Relaxed point defects in CaAl4O7 (C2/c)

Each is one defect in a periodic cell, named by the atoms that it adds and removes. Nearby atoms may have rearranged, and its site needn't be the most stable one. Unless it was free, the lattice is the bulk crystal's, which may come from another functional.

O in place of one Al atom (Al31Ca8O57, charge +2, atomic moments summing to 0.9 μB), loosely relaxed in r2SCAN:
96
Lattice="-1.5635 8.8753 5.2204 -1.5635 -8.8753 5.2204 11.2919 0 5.2542" pbc="T T T"
Al 1.672 -0.805 1.554
O 3.175 -0.41 2.371
O -0.075 3.125 2.52
O 0.376 -0.501 2.722
O 5.221 0.258 3.662
Al 0.424 -4.978 3.906
Al 6.764 -0.554 3.907
Al 0.36 4.258 3.876
Al 3.69 -0.525 4.144
O -1.145 -4.195 4.199
O 3.63 -2.213 4.453
O 1.054 0.748 4.641
O 3.463 3.877 4.819
O 9.791 -0.437 4.939
O 2.343 0.314 5.136
O 0.076 0.535 5.628
O 0.757 3.874 5.558
O 0.89 -4.955 5.659
O 7.098 -0.573 5.664
O -0.219 -2.207 5.932
O 6.216 2.149 5.976
O -0.157 6.556 5.983
O 4.421 -0.227 6.24
Al 2.441 3.599 6.214
Al 2.551 -5.21 6.259
Al 8.752 -0.845 6.293
Al -0.258 -3.86 6.396
Ca 4.548 -2.798 6.496
Al 6.006 0.537 6.52
Ca 10.808 1.31 6.463
Al -0.372 4.936 6.521
O -1.943 4.162 6.64
Ca 4.52 6.018 6.567
O -1.889 -4.714 6.676
Al 6.568 -5.239 6.789
Al 6.544 3.647 6.779
Al 0.179 -0.833 6.898
Al 2.982 0.458 7.039
O 2.886 -6.679 7.088
O 9.167 -2.315 7.105
O 2.769 2.165 7.13
O 8.236 -4.989 7.428
O 8.202 3.932 7.423
O 2.683 4.862 7.429
O 2.784 -3.977 7.5
O 8.997 0.39 7.511
O 1.716 -0.598 7.677
O -1.02 -0.363 8.049
O 5.497 4.009 8.127
O 5.555 -4.892 8.162
O 0.063 -3.772 8.206
O 6.384 0.537 8.279
O 0.036 4.917 8.27
O 5.451 -2.161 8.581
O -1.051 2.259 8.632
O 5.399 6.704 8.594
Al 1.708 5.188 8.844
Al 1.745 -3.681 8.871
O 3.703 0.244 8.877
Al 8.065 0.816 8.907
Ca 3.772 -6.099 9.121
Al 5.275 -0.548 9.141
Ca 3.748 2.804 9.142
Al 8.596 -4.997 9.181
Ca 10.079 -1.66 9.157
Al 8.603 3.95 9.175
O 10.059 4.936 9.244
Al 5.784 -3.663 9.389
Al -0.689 0.748 9.399
Al 5.753 5.206 9.392
Al 2.189 -0.562 9.51
O 8.383 -6.613 9.733
O 8.511 2.306 9.683
O 2.104 -2.263 9.784
O 7.457 -3.923 10.05
O 7.399 4.939 10.022
O 2.002 3.984 10.098
O 8.374 -0.358 10.186
O 0.875 0.439 10.18
O -1.805 0.313 10.671
O 4.752 -4.011 10.754
O 4.747 4.854 10.769
O 5.632 -0.513 10.882
O 4.649 2.143 11.197
Al 7.305 -0.726 11.518
O 2.904 -0.278 11.468
Al 4.459 0.525 11.739
Al 7.723 -3.858 11.805
Ca 9.29 1.712 11.841
Al 7.793 4.948 11.761
Al 1.361 0.506 11.995
O 7.679 -2.227 12.294
O 7.49 0.482 12.774
O 4.781 0.509 13.494
Al 6.434 0.787 14.124
Ca 8.516 -1.568 14.439

O in place of one Al atom (Al31Ca8O57, charge -2, atomic moments summing to 0.9 μB), loosely relaxed in r2SCAN:
96
Lattice="-1.5635 8.8753 5.2204 -1.5635 -8.8753 5.2204 11.2919 0 5.2542" pbc="T T T"
Ca -0.268 1.771 1.1
Al 1.769 -0.826 1.565
O 3.455 -0.58 2.201
O 0.781 -0.452 2.959
O 1.362 2.264 3.056
O 0.054 2.24 3.462
Al 6.913 -0.494 3.709
Ca -1.048 -1.705 3.813
Al 0.275 -4.904 3.995
Al 3.81 -0.564 3.971
O 5.35 0.262 4.12
Al 1.032 0.761 4.202
O 3.515 -2.164 4.531
O 2.692 0.522 4.834
O 3.272 -4.857 5.03
O 3.2 4.047 5.02
O 7.412 -0.403 5.484
O 6.042 -3.959 5.628
O 0.042 0.429 5.578
O 0.6 -4.934 5.767
O -0.264 -2.268 5.899
O 6 2.191 6.002
O -0.111 6.527 6.014
Al 9.055 -0.7 6.12
O 0.527 3.517 6.075
Al 6.098 0.491 6.299
Al 2.249 -5.216 6.401
Ca -1.611 1.882 6.401
Al 2.223 3.563 6.393
Al -0.428 4.889 6.516
Al -0.556 -3.832 6.648
Al 3.027 0.491 6.6
Ca 4.274 6.032 6.635
Ca 4.298 -2.814 6.685
O 4.572 -0.343 6.71
Al 0.189 -0.84 6.782
Al 6.381 -5.145 6.908
Al 6.314 3.668 6.862
O 9.281 -2.182 6.994
O 2.68 -6.735 7.136
O 2.818 2.099 7.152
O 1.884 -0.621 7.412
O 9.312 0.549 7.355
O 7.908 3.942 7.503
O 7.974 -4.781 7.598
O 2.529 4.799 7.647
O 2.51 -4.059 7.694
O 6.602 0.461 8.084
O 5.277 -4.862 8.242
O -0.782 -0.38 8.15
O 5.246 3.988 8.225
O -0.184 -3.462 8.297
O -0.175 5.061 8.356
O 5.307 6.675 8.632
O 5.321 -2.186 8.678
Al 8.242 0.803 8.733
O -1.03 2.342 8.699
O 9.782 4.931 8.738
O 10.028 -4.119 8.957
Al 1.385 -3.592 8.996
Ca -2.426 -1.862 9.018
Al 5.346 -0.476 8.95
Al 1.496 5.22 8.981
Ca 3.468 -5.981 9.246
Al 2.216 -0.544 9.185
Ca 3.527 2.8 9.249
O 3.766 0.284 9.297
Al 8.462 3.964 9.29
Al 8.48 -4.871 9.428
Al -0.6 0.819 9.402
Al 5.595 -3.676 9.535
Al 5.565 5.185 9.493
O 8.491 -6.608 9.602
O 8.52 2.26 9.636
O 1.973 -2.131 9.789
O 8.528 -0.452 9.934
O 1.095 0.578 10.019
O 8.591 8.436 9.994
O 7.178 -3.984 10.238
O 7.152 4.826 10.177
O 5.844 -0.347 10.711
O 4.436 -4.003 10.817
O -1.558 0.445 10.811
Al 7.504 -0.642 11.345
O 4.531 2.239 11.275
O 9.234 -4.687 11.503
Al 4.576 0.538 11.584
O 9.242 4.238 11.554
Al 1.433 0.545 11.79
Al 7.687 4.979 11.94
O 3.007 -0.23 11.957
Al 7.724 -3.886 12.147
O 7.748 -2.123 12.175
O 7.777 0.63 12.543
O 5.085 0.422 13.338
Al 6.741 0.769 13.948

O in place of one Al atom (Al31Ca8O57, charge -4, atomic moments summing to 0.9 μB), loosely relaxed in r2SCAN:
96
Lattice="-1.5635 8.8753 5.2204 -1.5635 -8.8753 5.2204 11.2919 0 5.2542" pbc="T T T"
Al 1.673 -0.749 1.474
Ca -0.3 1.563 1.648
O 3.36 -0.526 2.128
O 0.474 -0.425 2.615
Al 0.392 -5.049 3.83
Al 6.914 -0.604 3.896
Al 3.707 -0.482 3.903
O -1.079 2.549 3.937
Al 0.213 3.837 3.858
Ca -0.874 -1.446 3.998
O 5.356 0.183 3.978
O 3.55 -2.145 4.426
O 2.842 0.708 4.771
O 3.471 -4.846 4.938
O 3.45 4.011 4.948
O 0.789 -5.064 5.552
O -0.189 0.149 5.593
O 0.752 3.857 5.621
O 6.207 -3.985 5.663
O 7.275 -0.575 5.66
O -0.085 6.572 5.915
O -0.095 -2.551 6.035
O 6.119 2.121 6.078
Ca -1.646 1.67 6.185
Al 2.397 -5.253 6.27
Al 8.956 -0.823 6.306
Al 2.394 3.591 6.268
Al 6.061 0.435 6.489
Al 2.947 0.522 6.472
Al -0.345 4.973 6.471
Ca 4.372 -2.771 6.59
Ca 4.441 6.077 6.611
Al -0.378 -4.2 6.702
O 4.501 -0.35 6.696
Al 0.185 -1.012 6.794
Al 6.456 -5.194 6.944
Al 6.489 3.611 6.925
O 2.86 -6.743 7.031
O 2.77 2.131 7.143
O 9.272 -2.28 7.175
O 1.866 -0.606 7.377
O 2.529 -4.025 7.522
O 9.029 0.493 7.465
O 8.12 3.896 7.544
O 2.642 4.845 7.505
O 8.058 -4.927 7.624
O -0.441 -5.797 7.785
O -0.771 -0.615 8.21
O 6.452 0.388 8.242
O -0.007 4.924 8.233
O 5.302 -4.929 8.252
O 5.419 3.919 8.289
O -0.884 2.227 8.436
O -0.134 -3.595 8.477
O 5.259 -2.241 8.716
O 5.437 6.606 8.663
O 10.134 -4.299 8.801
O 10.065 4.951 8.791
Al 1.558 -3.634 8.944
Al 8.066 0.795 8.881
Al 1.636 5.215 8.884
Ca -2.63 -1.676 9.07
Al 5.245 -0.557 9.099
Al 2.206 -0.549 9.127
Ca 3.503 -6.264 9.241
Ca 3.666 2.724 9.223
O 3.727 0.302 9.271
Al -0.61 0.739 9.293
Al 8.721 3.789 9.351
Al 8.607 -4.947 9.514
Al 5.622 -3.744 9.528
Al 5.783 5.127 9.547
O 2.099 -2.165 9.717
O 8.47 -6.667 9.811
O 7.911 2.254 9.82
O 1.06 0.523 9.971
O 8.428 -0.406 10.111
O 8.389 8.326 10.11
O 7.231 -3.981 10.174
O 7.398 4.875 10.199
O -1.645 0.451 10.643
O 4.588 -4.04 10.913
O 5.726 -0.431 10.854
O 4.535 2.19 11.327
O 9.269 -4.593 11.353
Al 7.391 -0.671 11.486
O 9.406 4.164 11.498
Al 1.417 0.495 11.73
Al 4.513 0.517 11.74
O 2.969 -0.323 11.838
Al 7.78 -3.882 12.022
Al 7.838 4.883 12.061
O 7.601 -2.178 12.266
O 7.7 0.497 12.765
O 4.98 0.427 13.49
Al 6.649 0.753 14.151

Ca in place of one O atom (Al32Ca9O55, charge +2), relaxed in r2SCAN:
96
Lattice="-1.5635 8.8753 5.2204 -1.5635 -8.8753 5.2204 11.2919 0 5.2542" pbc="T T T"
Al 1.471 -0.687 1.716
O 3.057 -0.175 2.404
O 0.348 -0.419 3.039
O 0.349 2.248 3.48
O 5.171 0.346 3.635
Al 0.504 -4.995 3.854
Al 6.703 -0.519 3.876
Al 0.365 3.959 3.903
O -1.059 -4.204 4.152
Al 3.635 -0.4 4.213
O 3.662 -2.124 4.374
Al 0.577 0.718 4.369
O 3.462 3.824 4.659
O 2.261 0.536 4.924
O 9.767 -0.366 4.998
O 0.906 -4.992 5.649
O 0.844 4.068 5.607
O 7.003 -0.58 5.652
O -0.474 0.475 5.715
O -0.27 -8.151 5.822
O 6.228 2.151 5.934
O -0.35 -2.238 6.042
Al 2.669 -5.088 6.126
O -0.331 6.72 6.052
O 4.33 -0.183 6.202
Al 2.525 3.711 6.16
Al -0.575 -3.947 6.265
Al 8.672 -0.828 6.294
Ca 4.652 -2.705 6.423
Ca 4.637 6.159 6.43
Al 5.916 0.563 6.51
Al -0.329 5.051 6.531
Ca 10.459 1.619 6.583
O -1.881 4.236 6.621
Al 6.647 -5.22 6.728
Al 2.772 0.559 6.722
Al 6.64 3.656 6.696
Al -0.143 -0.762 6.942
O 2.862 -6.624 6.99
O 9.117 -2.304 7.081
O 2.81 2.255 7.058
O 8.342 3.832 7.265
O 2.828 4.992 7.339
O 8.336 -5.014 7.352
O 2.839 -3.916 7.408
Ca 0.661 -6.639 7.461
O 1.507 -0.409 7.525
O 8.835 0.409 7.523
O 5.645 -4.842 8.098
O 0.058 -4.197 8.067
O 5.648 4.016 8.088
O 6.203 0.599 8.281
O 0.138 4.922 8.257
O -1.146 -0.541 8.377
O 5.424 -2.121 8.543
O -1.075 2.214 8.64
O 5.412 6.747 8.553
Al 1.7 -3.7 8.73
Al 1.833 5.263 8.756
O 3.566 0.234 8.91
Al 7.883 0.798 8.925
Al 8.575 3.9 9.047
Ca 3.91 -6.026 9.084
Al 8.641 -4.956 9.129
Al 5.129 -0.537 9.144
Ca 3.87 2.734 9.05
O 10.117 4.735 9.103
Ca 9.9 -1.718 9.236
Al 5.858 -3.608 9.332
Al 1.999 -0.538 9.276
Al 5.827 5.252 9.323
Al -0.821 0.743 9.545
O 1.964 -2.242 9.629
O 8.362 -6.565 9.684
O 8.328 2.308 9.666
O 7.513 5.039 9.924
O 7.534 -3.825 9.952
O 2.137 4.04 9.997
O 8.144 -0.451 10.117
O 0.806 0.404 10.225
O 4.78 -4.037 10.647
O 4.86 4.889 10.723
O 5.509 -0.563 10.891
O 4.66 2.153 11.181
Al 7.181 -0.801 11.52
O 2.91 -0.305 11.602
Al 7.991 -3.885 11.745
Al 7.844 4.99 11.687
Al 4.436 0.548 11.764
Ca 9.13 1.793 11.85
Al 1.4 0.481 12.001
O 7.525 -2.301 12.306
O 7.408 0.436 12.752
O 4.746 0.574 13.528
Al 6.415 0.802 14.132
Ca 8.334 -1.755 14.417

Ca in place of one O atom (Al32Ca9O55, charge +4), loosely relaxed in r2SCAN:
96
Lattice="-1.5635 8.8753 5.2204 -1.5635 -8.8753 5.2204 11.2919 0 5.2542" pbc="T T T"
Al 1.679 -0.69 1.605
O 3.353 -0.563 2.164
O 0.621 -0.366 2.952
O 0.747 2.375 3.23
Al 0.127 -4.755 3.384
Ca -1.108 -1.597 3.848
Al 6.844 -0.555 3.835
O 5.273 0.22 3.805
Al 3.726 -0.591 3.914
Al 0.352 3.934 3.931
Al 0.95 0.869 4.15
Ca 4.862 2.481 4.295
O 3.553 -2.198 4.463
O 2.624 0.569 4.719
O 3.166 3.967 4.706
O 9.976 -0.393 4.982
O 6.311 -3.914 5.584
O 7.22 -0.57 5.615
O -0.048 0.701 5.569
O 0.678 3.923 5.681
O -0.018 -8.145 5.762
O -0.287 6.742 5.937
O -0.326 -2.032 6.028
O 6.206 2.081 6.075
Al 2.364 3.687 6.241
Al 8.86 -0.805 6.27
Ca 4.617 -2.537 6.409
O 4.519 -0.257 6.472
Al 2.966 0.54 6.501
Ca 10.71 1.599 6.494
Al -0.364 5.107 6.464
Ca 4.387 6.136 6.522
Al 6.112 0.446 6.568
Ca 0.69 -5.879 6.676
Al 3.574 -5.234 6.692
Al 6.511 -5.227 6.702
Al -1.272 -3.232 6.765
Al 0.141 -0.542 6.807
Al 6.393 3.626 6.802
O -1.926 4.2 6.811
O 2.896 2.198 6.942
O 2.832 -6.748 7.141
O 9.243 -2.273 7.084
O 2.4 -4.113 7.333
O 8.115 -4.95 7.421
O 1.798 -0.424 7.417
O 8.037 4.017 7.412
O 9.089 0.427 7.512
O 2.638 4.87 7.497
O 5.067 -4.915 7.81
O -0.245 -3.771 8.167
O -0.925 -0.121 8.16
O 5.436 3.948 8.205
O 6.478 0.373 8.315
O -0.005 5.089 8.258
O 5.441 6.679 8.548
O 5.295 -2.269 8.592
Al 1.512 -3.596 8.749
Al 8.107 0.775 8.902
Al 1.674 5.146 8.941
Ca -2.733 -1.572 9.147
Ca 3.742 2.637 9.053
Al 8.523 3.93 9.135
Al 8.508 -4.973 9.172
Al 5.296 -0.642 9.163
Al 2.199 -0.512 9.185
O 3.788 0.232 9.2
O -0.968 2.605 9.216
O 10.08 4.728 9.228
O 9.986 -4.008 9.267
Al 5.439 -3.832 9.284
Al 5.73 5.206 9.394
Al -0.588 0.941 9.52
O 8.494 -6.636 9.589
O 1.97 -2.173 9.6
O 8.466 2.296 9.666
O 7.106 -4.136 9.922
O 1.056 0.54 10.078
O 7.396 4.927 10.053
O 8.498 -0.361 10.183
O 2.106 3.96 10.207
O 4.436 -4.196 10.658
O 5.782 -0.649 10.908
O 4.6 2.124 11.198
Al 7.466 -0.877 11.467
Al 7.621 -4.075 11.614
O 9.237 -4.794 11.675
O 3.006 -0.375 11.725
Al 4.55 0.446 11.676
Ca 9.31 1.6 11.724
Al 7.73 4.973 11.798
Al 1.482 0.451 11.851
O 8.216 -2.445 12.062
O 7.644 0.205 12.821
O 4.922 0.466 13.448
Al 6.545 0.721 14.085

Ca in place of one O atom (Al32Ca9O55, charge -2), loosely relaxed in r2SCAN:
96
Lattice="-1.5635 8.8753 5.2204 -1.5635 -8.8753 5.2204 11.2919 0 5.2542" pbc="T T T"
Al 1.527 -0.704 1.669
O 3.186 -0.592 2.257
O 0.434 -0.41 3.032
O 0.456 2.321 3.42
Al 6.656 -0.53 3.675
O -0.989 -4.012 3.908
Al 0.394 4.018 3.892
Al 3.589 -0.449 3.974
Al 0.657 -4.94 4.233
O 5.175 0.276 4.292
Al 0.669 0.796 4.287
O 3.615 -2.112 4.469
O 3.483 3.788 4.733
O 2.333 0.483 4.876
O 9.816 -0.281 4.952
O 7.106 -0.579 5.583
O 0.842 4.09 5.61
O 6.492 -3.932 5.657
O -0.382 0.607 5.663
O -0.214 -8.139 5.829
Al 3.006 -5.7 5.875
O 6.144 2.149 5.977
O -0.417 6.702 6.028
O -0.584 -2.105 6.12
Al 8.722 -0.748 6.248
Al 2.522 3.722 6.199
Al -0.44 -3.835 6.253
Al 5.836 0.463 6.303
Ca 4.539 -2.901 6.447
O -1.863 4.22 6.362
Ca 10.541 1.727 6.535
Ca 4.651 6.214 6.462
Al 2.778 0.56 6.616
Al -0.339 5.042 6.58
O 4.292 -0.308 6.729
Al 6.777 -5.244 6.795
Al 6.527 3.628 6.767
Al -0.174 -0.622 6.916
O 9.21 -2.213 7.032
O 2.772 2.234 7.082
Ca 0.705 -6.291 7.191
O 2.807 5.064 7.296
O 2.81 -4.524 7.375
O 1.53 -0.411 7.445
O 8.206 3.886 7.362
O 8.404 -4.916 7.472
O 8.932 0.446 7.536
O 5.665 -4.923 8.124
O 0.087 -4.064 8.108
O 6.239 0.543 8.212
O 5.553 3.983 8.176
O -1.123 -0.306 8.349
O 0.169 4.912 8.285
O 5.34 -2.2 8.569
O 5.493 6.684 8.59
Al 1.811 -3.871 8.688
O -1.24 2.36 8.703
Al 1.865 5.302 8.763
Al 7.874 0.809 8.887
Ca 3.871 -6.224 8.986
O 10.143 4.791 8.959
Al 2.015 -0.649 9.149
Al 5.101 -0.553 9.069
Al 8.618 3.926 9.144
Ca 9.914 -1.643 9.185
Ca 3.928 2.612 9.184
Al 8.753 -4.858 9.281
O 3.53 0.227 9.308
Al 5.801 -3.674 9.351
O 2.196 -2.348 9.425
Al 5.817 5.217 9.412
Al -0.701 0.938 9.601
O 8.4 2.292 9.646
O 8.355 -6.509 9.661
O 7.468 -3.781 9.974
O 2.401 4.164 9.974
O 7.5 5.016 9.982
O 8.1 -0.426 10.118
O 0.836 0.142 10.159
O 4.774 -4.027 10.73
O 5.385 -0.542 10.895
O 5.255 2.143 11.127
O 2.745 1.928 11.441
Al 7.054 -0.724 11.495
O 9.271 -4.689 11.582
Al 4.21 0.772 11.657
Al 7.748 -3.834 11.775
Al 7.89 5.035 11.76
Al 1.348 0.656 11.873
Ca 9.105 1.848 11.906
O 2.835 -0.411 12.206
O 7.459 -2.221 12.306
O 7.41 0.445 12.764
O 4.692 0.708 13.503
Al 6.359 0.883 14.088
Ca 8.385 -1.603 14.36

Ca in place of one O atom (Al32Ca9O55, charge +3, atomic moments summing to 0.4 μB), loosely relaxed in r2SCAN:
96
Lattice="-1.5635 8.8753 5.2204 -1.5635 -8.8753 5.2204 11.2919 0 5.2542" pbc="T T T"
Al 1.486 -0.689 1.71
O 3.062 -0.181 2.404
O 0.336 -0.393 3.01
O 0.364 2.26 3.437
O 5.17 0.334 3.628
Al 0.535 -5.03 3.83
Al 0.37 3.969 3.849
Al 6.699 -0.523 3.891
Al 3.637 -0.408 4.219
O -1.037 -4.276 4.327
O 3.68 -2.134 4.365
Al 0.582 0.733 4.353
O 3.403 3.773 4.579
O 2.256 0.534 4.913
O 9.742 -0.363 5.035
O 1.004 -5.006 5.613
O 0.815 4.098 5.551
O 6.981 -0.588 5.671
O -0.484 0.494 5.688
O -0.259 -8.154 5.818
O 6.177 2.145 5.936
O -0.394 -2.199 6.016
O -0.341 6.721 6.042
Al 2.758 -5.117 6.104
Al 2.507 3.707 6.117
Al -0.362 -3.901 6.163
O 4.313 -0.194 6.195
Al 8.637 -0.857 6.317
Ca 4.685 -2.685 6.418
Ca 4.63 6.186 6.435
Al 5.889 0.558 6.518
Ca 10.483 1.489 6.623
O -1.863 4.257 6.643
Al -0.304 5.066 6.55
Al 2.761 0.558 6.723
Al 6.573 3.646 6.699
Al 6.676 -5.218 6.758
Al -0.161 -0.729 6.93
O 2.915 -6.646 6.972
O 2.791 2.262 7.035
O 9.108 -2.324 7.107
O 8.275 3.818 7.251
O 2.809 5.004 7.278
O 8.377 -5.029 7.403
O 2.868 -3.931 7.384
Ca 0.732 -6.654 7.496
O 1.486 -0.411 7.514
O 8.82 0.352 7.573
O 0.045 -4.204 7.964
O 5.689 -4.857 8.143
O 5.635 4.012 8.123
O 6.179 0.614 8.292
O 0.16 4.914 8.264
O -1.17 -0.541 8.363
O 5.445 -2.119 8.562
O -1.074 2.191 8.62
O 5.425 6.747 8.563
Al 1.715 -3.714 8.69
Al 1.872 5.256 8.739
O 10.117 4.72 8.839
O 3.549 0.221 8.877
Al 7.852 0.808 8.943
Ca 3.889 2.688 9.034
Al 8.558 3.889 9.023
Ca 3.926 -6.052 9.069
Al 8.636 -4.972 9.182
Ca 9.856 -1.634 9.227
Al 5.115 -0.538 9.154
Al 1.989 -0.557 9.263
Al 5.84 5.258 9.344
Al 5.859 -3.605 9.358
Al -0.819 0.728 9.54
O 1.957 -2.266 9.605
O 8.334 2.316 9.666
O 8.35 -6.56 9.775
O 7.551 5.049 9.923
O 7.552 -3.816 10.019
O 2.211 4.034 9.971
O 8.128 -0.406 10.166
O 0.802 0.38 10.22
O 4.761 -4.03 10.659
O 4.93 4.925 10.786
O 5.492 -0.535 10.9
O 4.669 2.17 11.195
Al 7.144 -0.737 11.552
O 2.918 -0.311 11.582
Al 7.845 4.983 11.695
Al 7.826 -3.823 11.82
Al 4.425 0.57 11.784
Ca 9.114 1.788 11.847
Al 1.408 0.458 11.995
O 7.463 -2.239 12.345
O 7.385 0.479 12.797
O 4.729 0.592 13.552
Al 6.388 0.826 14.18
Ca 8.311 -1.72 14.437

Ca in place of one O atom (Al32Ca9O55, charge -1, atomic moments summing to 0.4 μB), loosely relaxed in r2SCAN:
96
Lattice="-1.5635 8.8753 5.2204 -1.5635 -8.8753 5.2204 11.2919 0 5.2542" pbc="T T T"
Al 1.506 -0.67 1.69
O 3.142 -0.273 2.306
O 0.404 -0.427 3.048
O 0.389 2.294 3.456
Al 6.636 -0.518 3.683
O -1.009 -4.042 3.879
Al 0.391 4.007 3.874
Al 3.586 -0.418 4.033
Al 0.601 -4.917 4.163
O 5.156 0.355 4.183
Al 0.611 0.769 4.316
O 3.625 -2.108 4.389
O 3.507 3.766 4.728
O 2.293 0.509 4.881
O 9.784 -0.283 4.957
O 7.053 -0.59 5.586
O 0.856 4.088 5.587
O -0.431 0.577 5.69
O -0.266 -8.153 5.8
Al 3.062 -5.661 6.007
O 6.177 2.14 5.992
O -0.549 -2.142 6.108
O -0.339 6.719 6.056
Al 8.684 -0.753 6.246
Al 2.53 3.712 6.186
Al -0.407 -3.868 6.261
Ca 4.569 -2.841 6.434
Al 5.838 0.476 6.357
O -1.848 4.238 6.353
Ca 10.482 1.738 6.538
Ca 4.675 6.187 6.459
O 4.264 -0.303 6.605
Al 2.75 0.569 6.621
Al -0.315 5.044 6.562
Al 6.78 -5.244 6.759
Al 6.559 3.633 6.754
Al -0.183 -0.66 6.925
O 9.193 -2.216 7.026
O 2.767 2.236 7.092
Ca 0.653 -6.421 7.241
O 2.807 5.051 7.291
O 8.416 -4.93 7.42
O 2.9 -4.437 7.401
O 8.234 3.881 7.35
O 1.52 -0.421 7.453
O 8.884 0.446 7.527
O 5.727 -4.904 8.124
O 0.123 -4.134 8.078
O 5.565 4.002 8.143
O 6.201 0.555 8.235
O 0.168 4.898 8.272
O -1.143 -0.373 8.356
O 5.356 -2.174 8.576
O 5.48 6.703 8.586
Al 1.831 -3.883 8.694
O -1.125 2.334 8.706
Al 1.862 5.266 8.756
Al 7.855 0.819 8.894
Ca 3.97 -6.177 9.029
O 10.151 4.804 8.964
Al 5.118 -0.552 9.147
Al 8.624 3.931 9.134
Al 8.724 -4.865 9.219
Ca 9.869 -1.667 9.193
Al 2.016 -0.66 9.153
Ca 3.946 2.621 9.155
Al 5.841 -3.652 9.345
O 3.532 0.222 9.282
Al 5.823 5.229 9.386
O 2.16 -2.358 9.451
O 8.345 -6.502 9.649
Al -0.742 0.865 9.585
O 8.391 2.301 9.651
O 7.51 -3.763 9.978
O 2.346 4.111 9.967
O 7.505 5.032 9.96
O 8.071 -0.429 10.112
O 0.838 0.173 10.148
O 4.79 -4.05 10.694
O 4.9 4.921 10.824
O 5.39 -0.562 10.943
O 5.222 2.129 11.106
Al 7.072 -0.73 11.52
O 9.315 -4.714 11.63
O 2.766 1.949 11.629
Al 4.224 0.752 11.694
Al 7.898 5.043 11.731
Al 7.796 -3.84 11.784
Al 1.409 0.663 11.825
Ca 9.094 1.866 11.91
O 2.828 -0.45 12.153
O 7.489 -2.23 12.314
O 7.416 0.456 12.774
O 4.691 0.697 13.509
Al 6.357 0.88 14.091
Ca 8.352 -1.626 14.392

Ca in place of one Al atom (Al31Ca9O56, charge -1), loosely relaxed in r2SCAN:
96
Lattice="-1.5635 8.8753 5.2204 -1.5635 -8.8753 5.2204 11.2919 0 5.2542" pbc="T T T"
Ca -0.221 1.692 1.146
Al 1.762 -0.935 1.541
O 3.444 -0.628 2.143
O 0.806 -0.789 2.988
O 0.877 1.931 3.036
Ca -1.13 -1.731 3.832
Al 6.886 -0.498 3.83
Al 3.806 -0.599 3.911
Ca 0.219 3.776 3.859
Al 0.297 -4.951 4.013
O 5.319 0.273 4.005
Al 1.028 0.591 4.066
O 3.606 -2.202 4.512
O 2.671 0.437 4.785
O 3.197 4.009 4.916
O 3.351 -4.937 4.951
O -0.007 0.473 5.477
O 7.343 -0.401 5.583
O 6.065 -3.957 5.653
O 0.685 -4.947 5.759
O -0.232 -2.223 5.867
O -0.123 6.441 5.94
O 6.004 2.199 6.004
O 0.576 3.611 6.066
Al 8.995 -0.718 6.185
Al 2.35 -5.24 6.346
Al 6.092 0.535 6.437
Al 2.303 3.595 6.369
Al -0.46 -3.799 6.535
Al 3.016 0.494 6.533
Ca -1.725 1.786 6.473
Ca 4.317 6.146 6.613
Ca 4.379 -2.741 6.66
Al 0.173 -0.765 6.712
O 4.572 -0.32 6.683
Al -0.449 4.899 6.654
Al 6.297 3.694 6.827
Al 6.392 -5.167 6.902
O 9.234 -2.227 7
O 2.738 -6.758 7.088
O 2.842 2.11 7.094
O 1.849 -0.571 7.378
O 9.304 0.488 7.43
O 7.92 3.957 7.431
O 8.02 -4.82 7.546
O 2.656 -4.056 7.61
O 2.575 4.853 7.581
O -0.847 -0.373 8.071
O -0.019 -3.53 8.208
O 6.582 0.517 8.19
O 5.271 3.985 8.223
O 5.362 -4.899 8.287
O -0.125 5.016 8.413
O 5.393 -2.176 8.679
O -1.057 2.298 8.704
O 5.311 6.694 8.66
Al 8.253 0.812 8.793
O 9.685 5.005 8.848
Al 1.568 -3.593 8.915
Al 5.338 -0.48 9.024
Al 1.573 5.193 8.966
Ca -2.601 -1.686 9.067
Al 2.222 -0.523 9.142
Ca 3.514 -6.077 9.188
O 10.039 -4.145 9.165
O 3.765 0.304 9.228
Ca 3.573 2.721 9.213
Al 8.347 3.968 9.178
Al 8.461 -4.909 9.315
Al -0.629 0.762 9.382
Al 5.642 -3.672 9.538
Al 5.53 5.188 9.487
O 8.615 2.311 9.607
O 8.446 -6.601 9.653
O 2.061 -2.132 9.717
O 8.488 -0.4 10.035
O 1.053 0.537 9.982
O 8.477 8.434 10.027
O 7.135 4.813 10.141
O 7.262 -3.972 10.225
O -1.62 0.292 10.741
O 4.462 -3.959 10.81
O 5.78 -0.378 10.782
O 4.549 2.221 11.272
Al 7.434 -0.648 11.404
Al 4.532 0.535 11.65
O 9.247 4.196 11.734
O 9.308 -4.693 11.794
O 2.979 -0.274 11.828
Al 1.416 0.51 11.751
Al 7.681 4.964 11.851
Al 7.738 -3.871 12.077
O 7.707 -2.133 12.214
O 7.689 0.604 12.626
O 4.988 0.45 13.404
Al 6.637 0.793 14.01
